Relaxed structures: I4/mmm Pt2Si(101) on Pnma Co2Si(100)

7 cells of Pt2Si(101) on 4 of Co2Si(100), with [10-1] along [010]; the film is strained by +2.5% and +1.3% in the plane and −1.9% along its normal. The learned potential PET-MAD placed the film on the substrate, for up to three pairs of terminations. DFT then relaxed up to 6 Å on each side of the interface, with the rest of the substrate held and the rest of the film rigid, and the same atoms of each slab alone.

The interface (80 Co, 56 Pt and 68 Si atoms), relaxed in r2SCAN+rVV10:
204
Lattice="-7.3186 0 0 -3.6593 -13.9648 0 0 0 38.4" pbc="T T F"
Co -10.064 -13.487 7.665
Co -6.405 -13.487 7.665
Co -6.405 -6.505 7.665
Co -2.746 -6.505 7.665
Si -10.062 -11.249 7.792
Si -6.402 -11.249 7.792
Si -6.402 -4.266 7.792
Si -2.743 -4.266 7.792
Si -8.235 -7.677 8.252
Si -4.576 -7.677 8.252
Si -4.576 -0.695 8.252
Si -0.916 -0.695 8.252
Co -8.232 -10.026 8.4
Co -4.573 -10.026 8.4
Co -4.572 -3.044 8.4
Co -0.913 -3.044 8.4
Co -8.234 -12.355 8.902
Co -4.575 -12.355 8.902
Co -8.234 -5.372 8.902
Co -4.575 -5.372 8.902
Co -6.405 -8.563 9.247
Co -2.745 -8.563 9.247
Co -6.405 -1.581 9.247
Co -2.745 -1.581 9.247
Si -10.063 -13.261 10.007
Si -6.403 -13.261 10.007
Co -10.064 -10.923 10.014
Co -6.404 -10.923 10.014
Si -6.403 -6.279 10.007
Si -2.744 -6.279 10.007
Co -6.404 -3.941 10.014
Co -2.745 -3.941 10.014
Si -8.233 -9.735 10.613
Si -4.573 -9.735 10.613
Si -4.573 -2.752 10.613
Si -0.914 -2.752 10.613
Co -8.235 -7.424 10.651
Co -4.576 -7.424 10.651
Co -4.576 -0.442 10.651
Co -0.916 -0.442 10.651
Co -8.233 -12.02 11.323
Co -4.574 -12.02 11.323
Co -8.233 -5.038 11.323
Co -4.574 -5.038 11.323
Co -6.404 -8.93 11.683
Co -2.745 -8.93 11.683
Co -6.404 -1.947 11.683
Co -2.745 -1.947 11.683
Co -10.064 -13.519 12.302
Co -6.404 -13.519 12.302
Co -6.404 -6.536 12.302
Co -2.745 -6.536 12.302
Si -10.062 -11.21 12.452
Si -6.403 -11.21 12.452
Si -6.403 -4.228 12.452
Si -2.744 -4.228 12.452
Si -8.233 -7.721 12.934
Si -4.574 -7.721 12.934
Si -4.574 -0.739 12.934
Si -0.915 -0.739 12.934
Co -8.233 -10.021 13.061
Co -4.574 -10.021 13.061
Co -4.574 -3.038 13.061
Co -0.915 -3.038 13.061
Co -8.257 -12.442 13.694
Co -4.551 -12.446 13.678
Co -8.236 -5.462 13.7
Co -4.573 -5.457 13.71
Co -6.408 -8.51 14.084
Co -2.745 -8.499 14.085
Co -2.741 -1.564 14.106
Co -6.4 -1.528 14.082
Si -6.403 -13.249 14.681
Co -10.062 -10.906 14.695
Co -6.405 -10.923 14.713
Co -6.399 -3.943 14.717
Co -2.743 -3.943 14.709
Si -10.059 -13.244 14.843
Si -6.412 -6.231 14.834
Si -2.743 -6.23 14.868
Si -8.237 -9.721 15.337
Si -4.576 -9.719 15.353
Co -4.58 -7.419 15.422
Si -4.556 -2.767 15.366
Si -0.924 -2.763 15.366
Co -8.239 -7.418 15.45
Co -4.546 -0.463 15.459
Co -0.933 -0.464 15.451
Co -4.549 -11.983 16.025
Co -8.261 -11.992 16.089
Co -8.251 -4.978 16.1
Co -4.552 -4.996 16.133
Co -6.401 -1.987 16.448
Co -6.417 -8.914 16.482
Co -2.747 -8.904 16.483
Co -2.735 -1.929 16.576
Co -6.389 -13.416 16.9
Co -10.045 -13.566 17.078
Co -6.401 -6.511 17.057
Co -2.738 -6.479 17.124
Si -10.072 -11.216 17.173
Si -6.418 -11.182 17.162
Si -6.411 -4.279 17.339
Si -2.739 -4.252 17.486
Si -8.198 -7.688 17.739
Si -4.578 -7.684 17.673
Co -8.263 -9.981 17.818
Co -4.597 -9.995 17.793
Co -4.591 -3.029 17.829
Si -4.445 -0.715 17.783
Si -0.965 -0.723 17.759
Co -0.893 -3.011 17.855
Co -4.503 -12.48 18.346
Co -8.368 -12.54 18.547
Co -8.218 -5.503 18.481
Co -4.599 -5.478 18.531
Co -6.37 -1.607 18.724
Co -6.324 -8.476 18.895
Co -2.752 -8.371 18.871
Co -6.341 -13.604 19.201
Pt -6.485 -11.036 19.519
Pt -2.893 -10.796 19.53
Pt -2.729 -2.153 19.491
Pt -6.456 -3.947 19.764
Si -8.182 -9.491 20.068
Pt -10.226 -13.589 20.205
Si -4.516 -7.726 20.222
Pt -2.728 -5.998 20.235
Si -4.026 -3.923 20.408
Si -7.661 -5.876 20.622
Si -7.698 -1.904 20.553
Si -7.864 -13.76 20.718
Si -4.702 -12.082 20.656
Pt -5.236 -1.886 21.317
Pt -4.86 -9.807 21.381
Pt -6.9 -7.956 21.4
Pt -1.559 -3.842 21.429
Pt -8.645 -11.668 21.481
Pt -2.301 -8.432 21.539
Pt -5.229 -5.793 21.454
Pt -1.792 -0.191 21.516
Pt -4.123 -11.905 23.035
Pt -4.055 -3.811 22.981
Pt -7.816 -13.845 23.12
Pt -7.785 -5.846 23.068
Pt -7.736 -1.899 23.097
Pt -7.807 -9.828 23.224
Pt -4.286 -7.806 23.227
Si -9.075 -11.833 23.844
Si -5.415 -9.898 23.775
Si -9.092 -7.813 23.816
Si -5.375 -1.903 23.815
Si -5.375 -13.84 23.899
Si -5.395 -5.766 23.877
Si -1.727 -3.853 23.857
Pt -10.316 -13.827 24.657
Pt -6.656 -11.832 24.657
Pt -2.997 -9.837 24.657
Pt -6.656 -7.842 24.657
Pt -2.997 -5.847 24.657
Pt -6.656 -3.852 24.657
Pt -2.997 -1.857 24.657
Pt -5.549 -13.828 26.296
Pt -9.209 -11.833 26.296
Pt -5.549 -9.838 26.296
Pt -9.209 -7.843 26.296
Pt -5.549 -5.848 26.296
Pt -1.89 -3.853 26.296
Pt -5.549 -1.858 26.296
Si -10.461 -13.826 27.067
Si -6.802 -11.831 27.067
Si -3.143 -9.836 27.067
Si -6.802 -7.841 27.067
Si -3.143 -5.846 27.067
Si -6.802 -3.851 27.067
Si -3.143 -1.856 27.067
Pt -8.054 -13.827 27.884
Pt -4.395 -11.833 27.884
Pt -8.054 -9.838 27.884
Pt -4.395 -7.843 27.884
Pt -8.054 -5.848 27.884
Pt -4.395 -3.853 27.884
Pt -0.736 -1.858 27.884
Pt -10.482 -13.828 29.444
Pt -6.823 -11.833 29.444
Pt -3.164 -9.838 29.444
Pt -6.823 -7.843 29.444
Pt -3.164 -5.848 29.444
Pt -6.823 -3.853 29.444
Pt -3.164 -1.858 29.444
Si -7.988 -13.827 30.393
Si -4.329 -11.832 30.393
Si -7.988 -9.837 30.393
Si -4.329 -7.842 30.393
Si -7.988 -5.847 30.393
Si -4.329 -3.852 30.393
Si -0.669 -1.857 30.393
Pt -5.577 -13.828 30.784
Pt -9.236 -11.833 30.784
Pt -5.577 -9.838 30.784
Pt -9.236 -7.843 30.784
Pt -5.577 -5.848 30.784
Pt -1.917 -3.853 30.784
Pt -5.577 -1.858 30.784

The strained slab of I4/mmm Pt2Si(101) alone (56 Pt and 28 Si atoms), relaxed in r2SCAN+rVV10:
84
Lattice="-7.3186 0 0 -3.6593 -13.9648 0 0 0 24" pbc="T T F"
Pt -10.282 -13.798 6.697
Pt -6.623 -11.803 6.697
Pt -2.964 -9.808 6.697
Pt -6.623 -7.813 6.697
Pt -2.964 -5.818 6.697
Pt -6.623 -3.823 6.697
Pt -2.964 -1.828 6.697
Si -7.872 -13.798 7.105
Si -4.213 -11.803 7.105
Si -7.872 -9.808 7.104
Si -4.213 -7.813 7.104
Si -7.872 -5.818 7.104
Si -4.213 -3.824 7.105
Si -0.554 -1.828 7.104
Pt -5.388 -13.797 8.03
Pt -9.047 -11.802 8.03
Pt -5.387 -9.808 8.03
Pt -9.047 -7.813 8.03
Pt -5.387 -5.818 8.03
Pt -1.728 -3.823 8.03
Pt -5.387 -1.828 8.03
Pt -7.809 -13.795 9.596
Pt -4.15 -11.8 9.596
Pt -7.809 -9.806 9.596
Pt -4.15 -7.811 9.596
Pt -7.809 -5.816 9.596
Pt -4.15 -3.821 9.596
Pt -0.491 -1.826 9.596
Si -5.383 -13.796 10.405
Si -9.042 -11.801 10.405
Si -5.383 -9.806 10.405
Si -9.042 -7.811 10.405
Si -5.383 -5.816 10.405
Si -1.724 -3.821 10.405
Si -5.383 -1.826 10.405
Pt -10.285 -13.797 11.181
Pt -6.626 -11.802 11.181
Pt -2.967 -9.807 11.181
Pt -6.626 -7.812 11.181
Pt -2.967 -5.817 11.181
Pt -6.626 -3.822 11.181
Pt -2.967 -1.827 11.181
Pt -5.519 -13.797 12.82
Pt -9.178 -11.802 12.82
Pt -5.519 -9.807 12.82
Pt -9.178 -7.812 12.82
Pt -5.519 -5.817 12.82
Pt -1.86 -3.822 12.82
Pt -5.519 -1.827 12.82
Si -10.431 -13.795 13.59
Si -6.772 -11.8 13.59
Si -3.112 -9.805 13.59
Si -6.772 -7.811 13.59
Si -3.112 -5.816 13.59
Si -6.772 -3.821 13.59
Si -3.112 -1.826 13.59
Pt -8.024 -13.797 14.408
Pt -4.364 -11.802 14.408
Pt -8.024 -9.807 14.408
Pt -4.364 -7.812 14.408
Pt -8.024 -5.817 14.408
Pt -4.364 -3.822 14.408
Pt -0.705 -1.827 14.408
Pt -10.452 -13.798 15.968
Pt -6.793 -11.803 15.968
Pt -3.133 -9.808 15.968
Pt -6.793 -7.813 15.968
Pt -3.133 -5.818 15.968
Pt -6.793 -3.823 15.968
Pt -3.133 -1.828 15.968
Si -7.957 -13.796 16.916
Si -4.298 -11.802 16.916
Si -7.957 -9.807 16.916
Si -4.298 -7.812 16.916
Si -7.957 -5.817 16.916
Si -4.298 -3.822 16.916
Si -0.639 -1.827 16.916
Pt -5.546 -13.797 17.308
Pt -9.205 -11.802 17.308
Pt -5.546 -9.807 17.308
Pt -9.205 -7.812 17.308
Pt -5.546 -5.817 17.308
Pt -1.887 -3.823 17.308
Pt -5.546 -1.827 17.308

The interface (80 Co, 56 Pt and 68 Si atoms), relaxed in r2SCAN+rVV10:
204
Lattice="-7.3186 0 0 -3.6593 -13.9648 0 0 0 38.4" pbc="T T F"
Co -6.401 -8.961 7.556
Co -2.742 -8.961 7.556
Co -6.401 -1.979 7.556
Co -2.742 -1.979 7.556
Co -10.062 -13.506 8.128
Co -6.403 -13.506 8.128
Si -10.062 -11.227 8.133
Si -6.403 -11.227 8.133
Co -6.402 -6.524 8.128
Co -2.743 -6.524 8.128
Si -6.403 -4.244 8.133
Si -2.744 -4.244 8.133
Si -8.232 -7.744 8.469
Si -4.572 -7.744 8.469
Si -4.572 -0.762 8.469
Si -0.913 -0.762 8.469
Co -8.232 -10.012 8.821
Co -4.573 -10.012 8.821
Co -4.573 -3.03 8.821
Co -0.914 -3.03 8.821
Co -8.232 -12.358 9.303
Co -4.573 -12.358 9.303
Co -8.232 -5.376 9.303
Co -4.573 -5.376 9.303
Co -6.403 -8.504 9.767
Co -2.744 -8.504 9.767
Co -6.403 -1.522 9.767
Co -2.744 -1.522 9.767
Co -10.063 -10.902 10.421
Co -6.404 -10.902 10.421
Co -6.404 -3.92 10.421
Co -2.745 -3.92 10.421
Si -10.062 -13.208 10.479
Si -6.403 -13.208 10.479
Si -6.402 -6.226 10.479
Si -2.743 -6.226 10.479
Si -8.233 -9.738 11.058
Si -4.574 -9.738 11.058
Co -8.233 -7.428 11.088
Co -4.574 -7.428 11.088
Si -4.574 -2.755 11.058
Si -0.914 -2.755 11.058
Co -4.574 -0.445 11.088
Co -0.915 -0.445 11.088
Co -8.234 -12.02 11.746
Co -4.575 -12.02 11.746
Co -8.234 -5.038 11.746
Co -4.575 -5.038 11.746
Co -6.404 -8.931 12.141
Co -2.744 -8.931 12.141
Co -6.404 -1.948 12.141
Co -2.744 -1.948 12.141
Co -10.063 -13.512 12.753
Co -6.404 -13.512 12.753
Co -6.404 -6.53 12.753
Co -2.745 -6.53 12.753
Si -10.063 -11.212 12.88
Si -6.404 -11.212 12.88
Si -6.404 -4.23 12.88
Si -2.744 -4.23 12.88
Si -8.233 -7.721 13.373
Si -4.574 -7.721 13.373
Si -4.574 -0.739 13.373
Si -0.915 -0.739 13.373
Co -8.232 -10.012 13.523
Co -4.577 -10.011 13.524
Co -4.572 -3.042 13.515
Co -0.912 -3.036 13.525
Co -8.239 -12.432 14.111
Co -4.578 -12.422 14.12
Co -8.248 -5.461 14.118
Co -4.549 -5.457 14.147
Co -6.402 -8.514 14.532
Co -6.408 -1.536 14.528
Co -2.747 -1.535 14.533
Co -2.742 -8.507 14.559
Co -10.07 -10.907 15.149
Co -6.406 -10.913 15.147
Si -10.074 -13.204 15.236
Si -6.413 -13.213 15.225
Si -6.4 -6.247 15.177
Co -6.391 -3.933 15.172
Co -2.728 -3.934 15.152
Si -2.735 -6.225 15.35
Si -8.241 -9.736 15.819
Si -4.567 -9.737 15.82
Si -4.558 -2.756 15.79
Si -0.901 -2.739 15.822
Co -4.599 -0.447 15.832
Co -0.917 -0.437 15.824
Co -8.238 -7.443 15.885
Co -4.559 -7.431 15.879
Co -8.252 -11.972 16.48
Co -4.588 -11.983 16.524
Co -8.215 -5.002 16.482
Co -4.543 -4.992 16.579
Co -6.403 -8.909 16.923
Co -2.758 -1.927 16.943
Co -2.741 -8.933 17.013
Co -6.345 -1.92 16.966
Co -6.427 -13.521 17.416
Co -6.388 -6.531 17.35
Co -10.071 -13.479 17.466
Co -2.707 -6.554 17.642
Si -6.454 -11.235 17.672
Si -2.686 -4.271 17.67
Si -6.353 -4.141 17.695
Si -10.064 -11.231 17.797
Si -0.887 -0.738 18.045
Si -4.621 -7.833 18.131
Si -4.606 -0.776 18.076
Si -8.139 -7.742 18.181
Co -0.949 -2.973 18.248
Co -4.605 -10.108 18.32
Co -8.225 -9.995 18.369
Co -4.411 -3.062 18.462
Co -8.259 -12.515 18.805
Co -4.691 -12.525 18.843
Co -7.941 -5.444 18.787
Co -4.86 -5.692 18.916
Pt -2.715 -1.175 19.704
Pt -2.888 -8.901 19.805
Pt -6.534 -11.076 20.114
Pt -2.764 -4.962 20.052
Pt -6.478 -3.2 20.06
Pt -6.609 -7.149 20.171
Pt -10.129 -13.158 20.378
Si -4.031 -11.028 20.552
Si -7.829 -9.112 20.609
Si -4.072 -7.01 20.713
Si -4.016 -3.049 20.749
Si -0.341 -1.19 20.745
Si -7.649 -13.232 20.796
Si -7.679 -5.101 20.939
Pt -5.196 -9.084 21.539
Pt -5.324 -13.154 21.552
Pt -8.951 -11.019 21.561
Pt -9.01 -7.09 21.601
Pt -5.212 -5.077 21.623
Pt -1.586 -3.05 21.595
Pt -5.227 -1.208 21.652
Pt -4.069 -11.108 23.107
Pt -7.688 -9.076 23.128
Pt -7.755 -13.077 23.198
Pt -4.082 -7.102 23.198
Pt -4.037 -3.124 23.219
Pt -0.425 -1.095 23.212
Pt -7.781 -5.103 23.267
Si -5.333 -13.069 23.977
Si -8.999 -11.05 23.966
Si -5.323 -9.112 23.955
Si -8.995 -7.141 24
Si -5.334 -5.107 24.011
Si -1.673 -3.075 24.009
Si -5.329 -1.124 24.022
Pt -10.254 -13.084 24.774
Pt -6.595 -11.089 24.774
Pt -2.936 -9.094 24.774
Pt -6.595 -7.099 24.774
Pt -2.936 -5.104 24.774
Pt -6.595 -3.109 24.774
Pt -2.936 -1.114 24.774
Pt -5.488 -13.084 26.413
Pt -9.147 -11.089 26.413
Pt -5.488 -9.094 26.413
Pt -9.147 -7.099 26.413
Pt -5.488 -5.104 26.413
Pt -1.829 -3.109 26.413
Pt -5.488 -1.114 26.413
Si -10.4 -13.082 27.183
Si -6.741 -11.087 27.183
Si -3.082 -9.092 27.183
Si -6.741 -7.098 27.183
Si -3.082 -5.103 27.183
Si -6.741 -3.108 27.183
Si -3.082 -1.113 27.183
Pt -7.993 -13.084 28.001
Pt -4.333 -11.089 28.001
Pt -7.993 -9.094 28.001
Pt -4.333 -7.099 28.001
Pt -7.993 -5.104 28.001
Pt -4.333 -3.109 28.001
Pt -0.674 -1.114 28.001
Pt -10.421 -13.085 29.56
Pt -6.762 -11.09 29.56
Pt -3.102 -9.095 29.56
Pt -6.762 -7.1 29.56
Pt -3.102 -5.105 29.56
Pt -6.762 -3.11 29.56
Pt -3.102 -1.115 29.56
Si -7.927 -13.084 30.509
Si -4.267 -11.089 30.509
Si -7.926 -9.094 30.509
Si -4.267 -7.099 30.509
Si -7.926 -5.104 30.509
Si -4.267 -3.109 30.509
Si -0.608 -1.114 30.509
Pt -5.515 -13.084 30.901
Pt -9.175 -11.089 30.901
Pt -5.515 -9.094 30.901
Pt -9.175 -7.099 30.901
Pt -5.515 -5.104 30.901
Pt -1.856 -3.11 30.901
Pt -5.515 -1.115 30.901

The interface (80 Co, 56 Pt and 68 Si atoms), relaxed in r2SCAN+rVV10:
204
Lattice="-7.3186 0 0 -3.6593 -13.9648 0 0 0 38.4" pbc="T T F"
Co -8.227 -12.182 7.457
Co -4.568 -12.182 7.457
Co -8.227 -5.199 7.457
Co -4.568 -5.199 7.457
Co -6.397 -8.85 7.779
Co -2.738 -8.85 7.779
Co -6.397 -1.867 7.779
Co -2.738 -1.867 7.779
Si -10.059 -11.108 8.312
Si -6.4 -11.108 8.312
Si -6.4 -4.126 8.312
Si -2.74 -4.126 8.312
Co -10.061 -13.446 8.53
Co -6.402 -13.446 8.53
Co -6.402 -6.464 8.53
Co -2.743 -6.464 8.53
Si -8.231 -7.733 8.651
Si -4.572 -7.733 8.651
Si -4.572 -0.751 8.651
Si -0.913 -0.751 8.651
Co -8.23 -9.988 9.069
Co -4.571 -9.988 9.069
Co -4.571 -3.006 9.069
Co -0.912 -3.006 9.069
Co -8.232 -12.414 9.738
Co -4.573 -12.414 9.738
Co -8.232 -5.432 9.738
Co -4.573 -5.432 9.738
Co -6.407 -8.473 10.061
Co -2.747 -8.473 10.061
Co -6.407 -1.491 10.061
Co -2.747 -1.491 10.061
Co -10.064 -10.901 10.674
Co -6.405 -10.901 10.674
Co -6.405 -3.919 10.674
Co -2.746 -3.919 10.674
Si -10.062 -13.205 10.875
Si -6.403 -13.205 10.875
Si -6.403 -6.222 10.875
Si -2.744 -6.222 10.875
Si -8.233 -9.741 11.334
Si -4.574 -9.741 11.334
Si -4.574 -2.759 11.334
Si -0.915 -2.759 11.334
Co -8.235 -7.437 11.439
Co -4.575 -7.437 11.439
Co -4.575 -0.455 11.439
Co -0.916 -0.455 11.439
Co -8.234 -11.99 12.098
Co -4.575 -11.99 12.098
Co -8.234 -5.007 12.098
Co -4.575 -5.007 12.098
Co -6.406 -8.942 12.454
Co -2.746 -8.942 12.454
Co -6.406 -1.96 12.454
Co -2.746 -1.96 12.454
Co -10.063 -13.512 13.095
Co -6.404 -13.512 13.095
Co -6.404 -6.53 13.095
Co -2.745 -6.53 13.095
Si -10.063 -11.212 13.223
Si -6.404 -11.212 13.223
Si -6.404 -4.23 13.223
Si -2.744 -4.23 13.223
Si -8.243 -7.71 13.711
Si -4.568 -7.71 13.714
Si -4.577 -0.738 13.691
Si -0.91 -0.739 13.689
Co -4.574 -3.039 13.841
Co -8.233 -10.004 13.857
Co -4.578 -10.006 13.852
Co -0.915 -3.035 13.859
Co -8.232 -12.407 14.467
Co -4.575 -12.404 14.466
Co -8.262 -5.452 14.484
Co -4.547 -5.453 14.49
Co -6.408 -8.512 14.843
Co -6.399 -1.552 14.848
Co -2.745 -1.532 14.827
Co -2.749 -8.494 14.893
Si -10.061 -13.195 15.511
Si -6.403 -13.231 15.5
Co -10.059 -10.897 15.498
Co -6.411 -10.906 15.508
Si -6.407 -6.247 15.502
Co -6.401 -3.934 15.511
Co -2.737 -3.918 15.476
Si -2.75 -6.202 15.764
Si -4.568 -9.738 16.148
Si -4.568 -2.755 16.125
Co -4.593 -0.437 16.136
Co -0.893 -0.435 16.115
Si -8.242 -9.742 16.175
Co -8.237 -7.42 16.212
Co -4.59 -7.421 16.221
Si -0.898 -2.766 16.172
Co -8.25 -11.986 16.909
Co -4.566 -11.982 16.904
Co -8.199 -5.015 16.905
Co -4.594 -4.986 16.915
Co -6.403 -8.879 17.232
Co -2.733 -1.875 17.217
Co -2.743 -8.914 17.322
Co -6.366 -1.929 17.302
Co -10.084 -13.529 17.706
Co -6.391 -13.466 17.669
Co -6.405 -6.47 17.703
Si -2.735 -4.193 17.81
Si -6.414 -11.176 17.972
Co -2.781 -6.563 18.048
Si -10.059 -11.236 18.091
Si -6.373 -4.158 18.108
Si -0.906 -0.727 18.319
Si -4.583 -0.626 18.374
Si -8.141 -7.676 18.477
Si -4.714 -7.74 18.488
Co -4.547 -10.037 18.648
Co -0.991 -3.025 18.63
Co -8.217 -9.964 18.706
Co -4.412 -2.935 18.692
Pt -2.794 -8.563 19.976
Pt -2.697 -0.863 19.971
Pt -9.814 -12.754 20.124
Pt -2.687 -4.724 20.117
Pt -6.387 -10.814 20.34
Pt -6.404 -6.763 20.295
Pt -6.391 -2.818 20.303
Si -3.891 -10.792 20.728
Si -7.624 -8.777 20.771
Si -7.659 -4.763 20.802
Si -7.508 -12.835 20.86
Si -3.954 -6.668 20.872
Si -3.938 -2.795 20.928
Si -7.477 -0.728 20.897
Pt -5.115 -12.813 21.669
Pt -8.861 -10.694 21.655
Pt -5.079 -8.759 21.695
Pt -8.865 -6.745 21.699
Pt -1.518 -2.719 21.689
Pt -5.098 -0.796 21.737
Pt -5.139 -4.77 21.756
Pt -3.953 -10.769 23.246
Pt -7.605 -8.738 23.243
Pt -7.629 -12.711 23.295
Pt -3.957 -6.755 23.332
Pt -7.642 -4.753 23.272
Pt -3.949 -2.763 23.34
Pt -0.302 -0.774 23.323
Si -5.22 -12.741 24.09
Si -8.889 -10.716 24.078
Si -5.225 -8.76 24.081
Si -8.865 -6.765 24.099
Si -5.233 -4.757 24.124
Si -1.555 -2.766 24.104
Si -5.218 -0.748 24.121
Pt -10.144 -12.737 24.878
Pt -6.485 -10.742 24.878
Pt -2.825 -8.747 24.878
Pt -6.485 -6.752 24.878
Pt -2.825 -4.757 24.878
Pt -6.485 -2.762 24.878
Pt -2.825 -0.767 24.878
Pt -5.378 -12.737 26.517
Pt -9.037 -10.742 26.517
Pt -5.378 -8.747 26.517
Pt -9.037 -6.752 26.517
Pt -5.378 -4.757 26.517
Pt -1.718 -2.762 26.517
Pt -5.378 -0.768 26.517
Si -10.29 -12.736 27.287
Si -6.63 -10.741 27.287
Si -2.971 -8.746 27.287
Si -6.63 -6.751 27.287
Si -2.971 -4.756 27.287
Si -6.63 -2.761 27.287
Si -2.971 -0.766 27.287
Pt -7.882 -12.737 28.105
Pt -4.223 -10.742 28.105
Pt -7.882 -8.747 28.105
Pt -4.223 -6.752 28.105
Pt -7.882 -4.757 28.105
Pt -4.223 -2.762 28.105
Pt -0.564 -0.767 28.105
Pt -10.31 -12.738 29.664
Pt -6.651 -10.743 29.664
Pt -2.992 -8.748 29.664
Pt -6.651 -6.753 29.664
Pt -2.992 -4.758 29.664
Pt -6.651 -2.763 29.664
Pt -2.992 -0.768 29.664
Si -7.816 -12.737 30.613
Si -4.157 -10.742 30.613
Si -7.816 -8.747 30.613
Si -4.157 -6.752 30.613
Si -7.816 -4.757 30.613
Si -4.157 -2.762 30.613
Si -0.497 -0.767 30.613
Pt -5.405 -12.738 31.005
Pt -9.064 -10.743 31.005
Pt -5.405 -8.748 31.005
Pt -9.064 -6.753 31.005
Pt -5.405 -4.758 31.005
Pt -1.746 -2.763 31.005
Pt -5.405 -0.768 31.005
